Relaxed surfaces of CuInTiS4 (P4122)

Miller indices refer to the conventional cell with roughly a = 7.3 Å, c = 10.2 Å. A slab's termination, or an adsorbate's site, needn't be the most stable one. Unless it was free, the lattice is the bulk crystal's, which may come from another functional.

A (110) slab with CO added as an adsorbate (1 C, 8 Cu, 8 In, 1 O, 32 S and 8 Ti atoms), relaxed in r2SCAN+rVV10 with the first 28 atoms held:
58
Lattice="10.1073 0 0 0 10.3063 0 0 0 24.8671" pbc="T T F"
S 2.516 1.315 6.926
S 5.064 8.992 6.926
Cu 8.844 0 7.02
S 7.484 1.636 7.13
S 0.096 8.67 7.13
In 4.955 1.168 7.411
S 9.952 3.902 7.391
S 5.272 3.959 7.412
S 2.308 6.347 7.412
S 7.736 6.404 7.391
In 2.625 9.138 7.411
Ti 7.626 4.119 7.725
Ti 10.061 6.187 7.725
Cu 1.324 2.438 8.517
Cu 6.256 7.868 8.517
Ti 4.975 3.987 9.725
Ti 2.606 6.319 9.725
In 7.614 1.311 9.821
S 2.615 3.896 9.808
S 4.965 6.41 9.808
In 10.074 8.996 9.821
S 5.052 1.507 9.924
S 2.529 8.799 9.924
S 0.051 1.261 10.036
S 7.465 3.981 9.992
S 0.116 6.325 9.992
S 7.53 9.045 10.036
Cu 3.79 0 11.008
Cu 8.842 5.155 11.356
S 5.113 3.882 12.321
S 2.468 6.422 12.324
S 2.409 1.171 12.371
S 0 3.649 12.431
S 7.579 6.664 12.43
S 5.161 9.13 12.387
In 2.571 3.861 12.538
In 5.008 6.445 12.548
Ti 10.023 1.173 12.632
S 7.665 1.254 12.564
S 10.015 9.058 12.571
Ti 7.654 9.133 12.653
Cu 6.37 2.705 13.858
Cu 1.199 7.603 13.855
Ti 2.573 1.055 14.634
Ti 4.989 9.237 14.652
In 10.048 3.992 14.94
In 7.666 6.333 14.941
S 0.227 1.24 14.962
S 4.911 1.221 14.999
S 2.667 9.065 14.996
S 7.352 9.103 14.965
S 2.524 3.562 15.151
S 5.115 6.685 15.174
S 7.586 3.841 15.421
S 0.003 6.466 15.438
Cu 4.282 4.733 15.933
C 5.027 3.996 17.444
O 5.4 3.52 18.402

A (110) slab with CO added as an adsorbate (1 C, 8 Cu, 8 In, 1 O, 32 S and 8 Ti atoms), relaxed in r2SCAN+rVV10 with the first 28 atoms held:
58
Lattice="10.1073 0 0 0 10.3063 0 0 0 24.8671" pbc="T T F"
S 2.516 1.315 6.926
S 5.064 8.992 6.926
Cu 8.844 0 7.02
S 7.484 1.636 7.13
S 0.096 8.67 7.13
In 4.955 1.168 7.411
S 9.952 3.902 7.391
S 5.272 3.959 7.412
S 2.308 6.347 7.412
S 7.736 6.404 7.391
In 2.625 9.138 7.411
Ti 7.626 4.119 7.725
Ti 10.061 6.187 7.725
Cu 1.324 2.438 8.517
Cu 6.256 7.868 8.517
Ti 4.975 3.987 9.725
Ti 2.606 6.319 9.725
In 7.614 1.311 9.821
S 2.615 3.896 9.808
S 4.965 6.41 9.808
In 10.074 8.996 9.821
S 5.052 1.507 9.924
S 2.529 8.799 9.924
S 0.051 1.261 10.036
S 7.465 3.981 9.992
S 0.116 6.325 9.992
S 7.53 9.045 10.036
Cu 3.79 0 11.008
Cu 8.845 5.156 11.358
S 5.09 3.906 12.333
S 2.466 6.427 12.33
S 2.402 1.18 12.365
S 10.102 3.644 12.437
S 7.584 6.662 12.442
S 5.154 9.137 12.42
In 2.548 3.859 12.536
In 5.016 6.493 12.526
S 9.987 9.051 12.544
Ti 9.998 1.139 12.617
S 7.65 1.268 12.571
Ti 7.575 9.144 12.67
Cu 1.18 7.607 13.837
Cu 6.366 2.746 13.851
Ti 2.521 1.066 14.621
Ti 4.977 9.328 14.777
S 0.192 1.191 14.944
In 9.992 3.994 14.939
In 7.677 6.334 14.949
S 4.87 1.305 14.985
S 2.655 9.074 14.981
S 7.396 9.11 14.979
S 5.139 6.751 15.194
S 2.402 3.512 15.251
Cu 3.791 5.116 15.345
S 7.563 3.849 15.449
S 0.009 6.472 15.435
C 5.099 9.261 17.004
O 5.175 9.23 18.128

A (110) slab (8 Cu, 8 In, 32 S and 8 Ti atoms), relaxed in r2SCAN+rVV10 with the first 28 atoms held:
56
Lattice="10.1073 0 0 0 10.3063 0 0 0 24.8671" pbc="T T F"
S 2.516 1.315 6.926
S 5.064 8.992 6.926
Cu 8.844 0 7.02
S 7.484 1.636 7.13
S 0.096 8.67 7.13
In 4.955 1.168 7.411
S 9.952 3.902 7.391
S 5.272 3.959 7.412
S 2.308 6.347 7.412
S 7.736 6.404 7.391
In 2.625 9.138 7.411
Ti 7.626 4.119 7.725
Ti 10.061 6.187 7.725
Cu 1.324 2.438 8.517
Cu 6.256 7.868 8.517
Ti 4.975 3.987 9.725
Ti 2.606 6.319 9.725
In 7.614 1.311 9.821
S 2.615 3.896 9.808
S 4.965 6.41 9.808
In 10.074 8.996 9.821
S 5.052 1.507 9.924
S 2.529 8.799 9.924
S 0.051 1.261 10.036
S 7.465 3.981 9.992
S 0.116 6.325 9.992
S 7.53 9.045 10.036
Cu 3.79 0 11.008
Cu 8.844 5.152 11.359
S 5.107 3.891 12.329
S 2.477 6.41 12.332
S 2.411 1.171 12.376
S 10.106 3.645 12.444
S 7.582 6.658 12.443
S 5.17 9.132 12.372
In 2.562 3.839 12.547
In 5.02 6.463 12.547
Ti 10.028 1.163 12.639
S 7.669 1.256 12.56
S 10.018 9.046 12.558
Ti 7.658 9.139 12.643
Cu 1.2 7.586 13.846
Cu 6.378 2.714 13.851
Ti 2.568 1.029 14.644
Ti 5.006 9.275 14.639
S 0.216 1.191 14.953
S 4.896 1.253 14.977
In 10.007 3.979 14.956
In 7.676 6.318 14.955
S 2.681 9.049 14.974
S 7.358 9.109 14.953
S 2.433 3.517 15.234
S 5.15 6.79 15.241
Cu 3.795 5.15 15.345
S 7.568 3.836 15.441
S 0.009 6.462 15.437

A (110) slab (8 Cu, 8 In, 32 S and 8 Ti atoms), relaxed in HSE06+D4 with the first 28 atoms held:
56
Lattice="10.1073 0 0 0 10.3063 0 0 0 24.8671" pbc="T T F"
S 2.516 1.315 6.926
S 5.064 8.992 6.926
Cu 8.844 0 7.02
S 7.484 1.636 7.13
S 0.096 8.67 7.13
In 4.955 1.168 7.411
S 9.952 3.902 7.391
S 5.272 3.959 7.412
S 2.308 6.347 7.412
S 7.736 6.404 7.391
In 2.625 9.138 7.411
Ti 7.626 4.119 7.725
Ti 10.061 6.187 7.725
Cu 1.324 2.438 8.517
Cu 6.256 7.868 8.517
Ti 4.975 3.987 9.725
Ti 2.606 6.319 9.725
In 7.614 1.311 9.821
S 2.615 3.896 9.808
S 4.965 6.41 9.808
In 10.074 8.996 9.821
S 5.052 1.507 9.924
S 2.529 8.799 9.924
S 0.051 1.261 10.036
S 7.465 3.981 9.992
S 0.116 6.325 9.992
S 7.53 9.045 10.036
Cu 3.79 0 11.008
Cu 8.844 5.153 11.375
S 2.388 1.182 12.35
S 5.097 3.909 12.288
S 2.484 6.398 12.288
S 5.193 9.124 12.35
S 0.019 3.628 12.425
S 7.561 6.678 12.425
S 7.688 1.243 12.515
In 2.569 3.841 12.51
In 5.012 6.466 12.51
S 10 9.064 12.515
Ti 10.031 1.168 12.606
Ti 7.656 9.139 12.606
Cu 6.401 2.734 13.802
Cu 1.179 7.573 13.802
Ti 2.564 1.022 14.595
Ti 5.016 9.284 14.595
S 0.233 1.161 14.893
S 4.871 1.242 14.937
In 10.03 4.025 14.911
In 7.657 6.281 14.911
S 2.709 9.064 14.937
S 7.348 9.145 14.893
S 2.415 3.5 15.177
S 5.165 6.806 15.177
Cu 3.79 5.153 15.34
S 7.615 3.829 15.411
S 10.072 6.477 15.411

A (110) slab with CO added as an adsorbate (1 C, 8 Cu, 8 In, 1 O, 32 S and 8 Ti atoms), relaxed in HSE06+D4 with the first 28 atoms held:
58
Lattice="10.1073 0 0 0 10.3063 0 0 0 24.8671" pbc="T T F"
S 2.516 1.315 6.926
S 5.064 8.992 6.926
Cu 8.844 0 7.02
S 7.484 1.636 7.13
S 0.096 8.67 7.13
In 4.955 1.168 7.411
S 9.952 3.902 7.391
S 5.272 3.959 7.412
S 2.308 6.347 7.412
S 7.736 6.404 7.391
In 2.625 9.138 7.411
Ti 7.626 4.119 7.725
Ti 10.061 6.187 7.725
Cu 1.324 2.438 8.517
Cu 6.256 7.868 8.517
Ti 4.975 3.987 9.725
Ti 2.606 6.319 9.725
In 7.614 1.311 9.821
S 2.615 3.896 9.808
S 4.965 6.41 9.808
In 10.074 8.996 9.821
S 5.052 1.507 9.924
S 2.529 8.799 9.924
S 0.051 1.261 10.036
S 7.465 3.981 9.992
S 0.116 6.325 9.992
S 7.53 9.045 10.036
Cu 3.79 0 11.008
Cu 8.849 5.152 11.372
S 2.379 1.19 12.344
S 5.081 3.92 12.29
S 2.478 6.408 12.286
S 0.015 3.623 12.424
S 7.569 6.679 12.42
S 5.175 9.123 12.393
S 7.668 1.249 12.527
In 2.552 3.856 12.494
In 5.015 6.492 12.487
S 9.973 9.065 12.501
Ti 10.002 1.143 12.582
Ti 7.581 9.134 12.632
Cu 6.405 2.771 13.794
Cu 1.153 7.58 13.778
Ti 2.51 1.057 14.579
Ti 4.992 9.348 14.718
S 0.206 1.152 14.887
In 10.009 4.03 14.897
In 7.668 6.304 14.899
S 2.691 9.089 14.946
S 7.385 9.14 14.917
S 4.844 1.295 14.953
S 5.159 6.768 15.136
S 2.388 3.498 15.195
Cu 3.792 5.121 15.329
S 7.603 3.846 15.419
S 10.085 6.478 15.407
C 5.09 9.228 16.953
O 5.132 9.167 18.071

A (110) slab with CO added as an adsorbate (1 C, 8 Cu, 8 In, 1 O, 32 S and 8 Ti atoms), relaxed in HSE06+D4 with the first 28 atoms held:
58
Lattice="10.1073 0 0 0 10.3063 0 0 0 24.8671" pbc="T T F"
S 2.516 1.315 6.926
S 5.064 8.992 6.926
Cu 8.844 0 7.02
S 7.484 1.636 7.13
S 0.096 8.67 7.13
In 4.955 1.168 7.411
S 9.952 3.902 7.391
S 5.272 3.959 7.412
S 2.308 6.347 7.412
S 7.736 6.404 7.391
In 2.625 9.138 7.411
Ti 7.626 4.119 7.725
Ti 10.061 6.187 7.725
Cu 1.324 2.438 8.517
Cu 6.256 7.868 8.517
Ti 4.975 3.987 9.725
Ti 2.606 6.319 9.725
In 7.614 1.311 9.821
S 2.615 3.896 9.808
S 4.965 6.41 9.808
In 10.074 8.996 9.821
S 5.052 1.507 9.924
S 2.529 8.799 9.924
S 0.051 1.261 10.036
S 7.465 3.981 9.992
S 0.116 6.325 9.992
S 7.53 9.045 10.036
Cu 3.79 0 11.008
Cu 8.841 5.156 11.371
S 2.386 1.186 12.342
S 5.102 3.902 12.28
S 2.482 6.412 12.282
S 0.021 3.634 12.412
S 7.563 6.688 12.409
S 5.188 9.126 12.36
S 7.684 1.243 12.519
In 2.574 3.869 12.502
In 5.008 6.45 12.515
S 10.001 9.077 12.527
Ti 10.027 1.179 12.597
Ti 7.655 9.135 12.615
Cu 6.397 2.731 13.804
Cu 1.185 7.588 13.808
Ti 2.566 1.053 14.581
Ti 5.007 9.261 14.604
S 0.239 1.211 14.901
In 10.056 4.024 14.892
In 7.667 6.317 14.892
S 7.348 9.145 14.903
S 4.884 1.224 14.955
S 2.705 9.084 14.955
S 2.496 3.545 15.1
S 5.144 6.726 15.124
S 7.62 3.851 15.388
S 10.084 6.471 15.41
Cu 4.251 4.77 15.862
C 5.04 4.001 17.396
O 5.414 3.524 18.341
